Relaxed surfaces of Cr5Al8 (R3m)

Miller indices refer to the conventional cell with roughly a = 12.8 Å, c = 8.0 Å. A slab's termination, or an adsorbate's site, needn't be the most stable one. Unless it was free, the lattice is the bulk crystal's, which may come from another functional.

A (10-11) slab (32 Al and 20 Cr atoms, net moment 11.9 μB), relaxed in r2SCAN with the first 17 atoms held:
52
Lattice="7.9594 0 0 -2.658 7.5025 0 0 0 26.8619" pbc="T T F"
Cr 2.539 3.593 12.345
Al 5.574 0.575 12.669
Al -1.32 5.446 12.669
Al 3.976 5.627 12.984
Al 2.765 1.096 13.114
Al 0.11 2.973 13.114
Al 5.014 3.122 13.231
Al 1.268 5.769 13.231
Al 0.221 0.313 13.631
Al 2.916 4.127 14.946
Cr 6.535 1.943 15.034
Cr -0.35 6.809 15.034
Al 5.523 5.09 15.202
Al 2.954 6.905 15.202
Cr 1.425 2.017 15.258
Al 3.97 1.52 15.62
Al 0.107 4.25 15.62
Al 2.735 3.87 7.219
Al 0.265 0.375 8.48
Al 2.845 1.354 8.515
Al 0.326 3.133 8.515
Cr 5 3.056 8.552
Cr 1.211 5.733 8.552
Cr 4.039 5.716 8.888
Al 5.398 0.485 9.059
Al -1.346 5.25 9.059
Cr 2.616 3.702 9.728
Al 6.66 2.45 10.662
Al 0.086 7.096 10.662
Cr 1.252 1.772 10.818
Cr 4.905 4.425 10.884
Cr 2.533 6.102 10.884
Cr 4.079 1.903 10.997
Cr 0.432 4.48 10.997
Al 5.032 7.121 10.989
Cr 5.29 7.487 16.252
Al 5.411 3.315 17.261
Al 1.318 6.207 17.261
Cr 2.199 0.669 17.449
Cr -0.104 2.296 17.449
Cr 3.891 5.506 17.366
Cr 5.738 0.733 17.453
Al 2.355 3.333 17.459
Cr -1.225 5.653 17.453
Cr 5.177 7.327 18.938
Al 3.936 1.773 19.175
Al 0.357 4.302 19.175
Al 5.505 4.746 19.623
Al 2.635 6.774 19.623
Al 1.328 1.879 19.674
Al 6.486 2.074 19.732
Al -0.21 6.806 19.732

A (10-11) slab (32 Al and 20 Cr atoms, net moment 12 μB), relaxed in r2SCAN with the first 18 atoms held:
52
Lattice="7.9594 0 0 -2.658 7.5025 0 0 0 25.948" pbc="T T F"
Cr 2.539 3.593 11.03
Al 5.574 0.575 11.355
Al -1.32 5.446 11.355
Al 3.976 5.627 11.669
Al 2.765 1.096 11.799
Al 0.11 2.973 11.799
Al 5.014 3.122 11.916
Al 1.268 5.769 11.916
Al 0.221 0.313 12.317
Al 2.916 4.127 13.631
Cr 6.535 1.943 13.719
Cr -0.35 6.809 13.719
Cr 1.425 2.017 13.944
Al 5.523 5.09 13.887
Al 2.954 6.905 13.887
Al 3.97 1.52 14.305
Al 0.107 4.25 14.305
Cr 5.292 7.489 14.9
Al 0.276 0.391 7.157
Al 2.872 1.285 7.285
Al 0.252 3.136 7.285
Cr 5.105 3.076 7.298
Cr 1.194 5.839 7.298
Cr 4.051 5.733 7.571
Al 5.449 0.506 7.75
Al -1.342 5.305 7.75
Cr 2.615 3.701 8.267
Al 6.651 2.425 9.419
Al 0.065 7.079 9.419
Cr 1.249 1.768 9.554
Cr 4.898 4.42 9.564
Cr 2.531 6.093 9.564
Cr 4.072 1.914 9.685
Cr 0.445 4.477 9.685
Al 5.029 7.117 9.676
Al 2.332 3.3 16.043
Al 5.446 3.323 15.95
Al 1.313 6.243 15.95
Cr 2.198 0.667 16.094
Cr 5.77 0.731 16.143
Cr -0.105 2.295 16.094
Cr 3.865 5.469 16.137
Cr -1.238 5.683 16.143
Cr 5.216 7.382 17.633
Al 3.954 1.705 17.791
Al 0.287 4.297 17.791
Al 1.359 1.923 18.334
Al 6.519 2.096 18.401
Al 5.575 4.774 18.366
Al -0.201 6.844 18.401
Al 2.638 6.849 18.366
Al 2.929 4.145 18.554

A (11-20) slab (32 Al and 20 Cr atoms, net moment 11.3 μB), relaxed in r2SCAN:
52
Lattice="7.9449 0 0 -2.6483 7.5059 0 0 0 25.7992" pbc="T T F"
Al 4.559 1.197 7.221
Al 4.334 3.928 7.214
Al 1.631 3.338 7.253
Al 0.723 6.091 7.315
Cr 7.386 1.346 7.378
Cr -1.986 6.195 7.482
Al 3.383 6.469 7.841
Al -0.983 3.892 7.973
Cr 1.968 0.795 8.053
Al 3.963 0.013 9.59
Cr 7.813 0.018 9.592
Al 5.972 1.928 9.588
Al 3.291 2.647 9.557
Al 1.855 4.906 9.624
Cr 0.61 2.588 9.661
Cr 4.738 4.843 9.709
Cr -0.669 5.868 9.653
Cr 1.968 0.856 11.027
Al 3.345 6.608 11.238
Al -1.117 3.868 11.308
Cr 7.347 1.341 11.909
Al 4.455 1.388 11.887
Al 0.657 6.216 11.935
Cr -2.051 6.255 11.866
Al 1.546 3.259 12.01
Al 4.179 4.227 12.226
Al 1.531 0.474 13.573
Al 4.195 7.012 13.789
Cr 3.246 2.502 13.933
Al 5.953 2.463 13.864
Al -0.842 5.141 13.913
Cr 2.05 5.094 13.89
Al 4.18 0.115 14.491
Al 0.697 2.855 14.561
Cr 4.616 4.609 14.773
Cr 2.09 1.09 16.09
Cr 4.628 2.115 16.146
Cr 3.258 6.341 16.138
Al 7.152 1.153 16.175
Cr 2.517 3.771 16.207
Al 6.611 3.766 16.209
Al 0.676 5.681 16.211
Al -2.006 6.4 16.242
Cr 4.616 4.548 17.746
Al 4.314 0.139 17.827
Al 0.734 2.716 17.958
Cr 3.311 2.442 18.317
Cr 2.089 5.099 18.421
Al 6.02 2.338 18.485
Al 4.279 7.09 18.546
Al 1.686 0.175 18.586
Al -0.737 4.95 18.578

A (21-31) slab (48 Al and 30 Cr atoms, net moment 13 μB), relaxed in r2SCAN with the first 32 atoms held:
78
Lattice="7.9594 0 0 -0.0145 12.9828 0 0 0 27.5333" pbc="T T F"
Cr 1.219 11.788 11.495
Al 1.268 3.492 11.567
Cr 4.069 12.012 11.57
Cr 2.539 1.165 11.888
Al 1.312 7.505 12.01
Al 2.753 9.866 12.522
Cr 7.609 5.295 12.61
Al 2.954 5.462 12.706
Al 7.658 9.982 12.671
Al 0.11 1.012 12.865
Al 5.014 1.2 12.891
Cr 5.183 9.096 13.141
Cr 5.292 6.474 13.291
Al 5.523 3.89 13.614
Al 5.559 11.696 13.678
Al 2.751 12.37 13.803
Al 2.916 2.928 13.874
Cr 7.539 7.653 13.974
Cr 3.073 7.75 14.03
Al 0.107 3.372 14.396
Al 0.207 11.951 14.642
Al 1.312 5.877 14.825
Cr 6.535 1.081 15.042
Al 1.324 9.417 14.994
Cr 1.425 1.257 15.199
Cr 3.877 5.29 15.247
Al 6.62 9.731 15.176
Cr 6.727 5.514 15.321
Al 3.912 9.978 15.318
Cr 5.183 7.651 15.639
Al 3.97 1.008 15.761
Al 5.411 3.369 16.273
Al 2.712 11.77 7.378
Cr 4.029 1.243 7.844
Cr 1.202 1.071 7.884
Al 6.601 0.944 8.284
Al 0.323 11.698 8.835
Al 0.051 3.458 8.872
Al 5.114 3.532 8.937
Cr 4.997 11.724 8.858
Cr 2.583 2.619 9.342
Cr 2.67 12.898 9.623
Al 2.807 10.238 9.74
Al 2.833 5.3 9.895
Al 0.153 5.991 10.025
Al 0.201 9.344 10.069
Cr 4.958 1.16 10.249
Cr 0.325 1.194 10.274
Al 5.38 9.762 10.601
Al 5.498 5.596 10.744
Al 6.616 12.235 11.019
Cr 3.802 7.65 11.223
Al 6.646 3.028 11.269
Al 3.969 3.283 11.41
Cr 6.747 7.744 11.549
Cr 2.297 11.807 16.323
Al 2.346 3.535 16.423
Al 5.569 11.911 16.454
Al 7.697 7.708 16.651
Al 2.744 7.407 16.758
Cr 7.85 2.621 16.904
Cr 7.917 12.933 17.073
Al 0.383 5.258 17.435
Al 0.244 10.293 17.496
Al 5.337 5.783 17.579
Cr 2.204 1.239 17.736
Cr 5.759 1.264 17.704
Al 5.59 9.357 17.715
Al 2.916 9.873 18.036
Al 3.948 3.059 18.641
Al 3.939 12.428 18.562
Al 1.31 3.388 19.046
Al 6.477 3.583 19.002
Cr 6.486 11.84 18.98
Cr 1.414 12.155 19.045
Cr 7.827 1.236 19.488
Al 5.27 1.22 20.302
Al 2.608 1.211 20.362

A (02-21) slab (48 Al and 30 Cr atoms, net moment 14.2 μB), relaxed in r2SCAN with the first 31 atoms held:
78
Lattice="9.1865 0 0 0.0126 9.1865 0 0 0 28.2233" pbc="T T F"
Cr 5.358 3.834 11.733
Al 2.297 6.899 11.897
Cr 8.491 0.697 12.075
Al 5.825 1.065 12.091
Al 8.126 3.363 12.091
Al 2.751 4.219 12.355
Al 4.977 6.442 12.355
Al 1.232 2.113 13.138
Al 7.084 7.958 13.138
Al 0.46 5.512 13.285
Al 3.686 8.735 13.285
Cr 3.898 2.13 13.506
Cr 7.063 5.292 13.506
Al 0.85 8.348 13.692
Cr 6.429 2.761 13.999
Cr 4.576 4.616 14.183
Al 2.751 6.445 14.578
Al 8.267 0.921 14.657
Al 5.431 0.515 15.044
Cr 2.125 3.838 14.962
Al 8.677 3.756 15.044
Cr 5.358 7.067 14.962
Al 2.478 1.07 15.433
Al 8.126 6.71 15.433
Cr 4.387 2.764 16.038
Cr 6.429 4.803 16.038
Cr 0.765 8.433 16.327
Al 6.877 2.312 16.49
Cr 3.898 5.296 16.668
Al 1.232 5.665 16.684
Al 3.533 7.962 16.684
Cr 0.797 8.401 7.248
Al 1.059 5.352 7.598
Cr 3.653 5.541 7.64
Al 3.845 8.135 7.598
Al 0.265 1.886 7.783
Al 7.313 8.925 7.783
Al 2.61 3.248 8.45
Al 5.947 6.581 8.45
Al 5.045 1.051 8.621
Al 8.141 4.143 8.621
Al 5.419 3.772 8.869
Cr 2.435 0.669 9.008
Cr 8.526 6.752 9.008
Cr 1.926 7.271 9.285
Cr 9.163 0.023 9.606
Al 7.326 1.863 9.857
Al 3.767 5.427 10.158
Cr 0.788 2.467 10.426
Cr 6.731 8.402 10.426
Al 0.83 5.07 10.468
Al 4.127 8.364 10.468
Al 3.558 2.114 10.844
Al 7.08 5.632 10.844
Cr 1.854 0.202 11.447
Cr 8.995 7.333 11.447
Al 0.336 1.827 16.932
Al 7.372 8.853 16.932
Al 2.422 3.382 17.64
Al 5.814 6.769 17.64
Al 5.077 0.994 18.022
Al 8.198 4.111 18.022
Cr 2.486 0.711 18.123
Cr 8.485 6.701 18.123
Al 5.439 3.753 18.39
Cr 1.889 7.308 18.62
Cr 9.166 0.02 18.828
Al 7.336 1.853 19.283
Al 3.759 5.435 19.44
Cr 0.708 2.433 19.45
Cr 6.765 8.482 19.45
Al 1.009 5.017 19.642
Al 4.181 8.185 19.642
Al 3.272 2.641 20.027
Al 6.553 5.918 20.027
Cr 2.02 0.337 20.63
Cr 8.859 7.167 20.63
Al 2.307 6.889 21.239
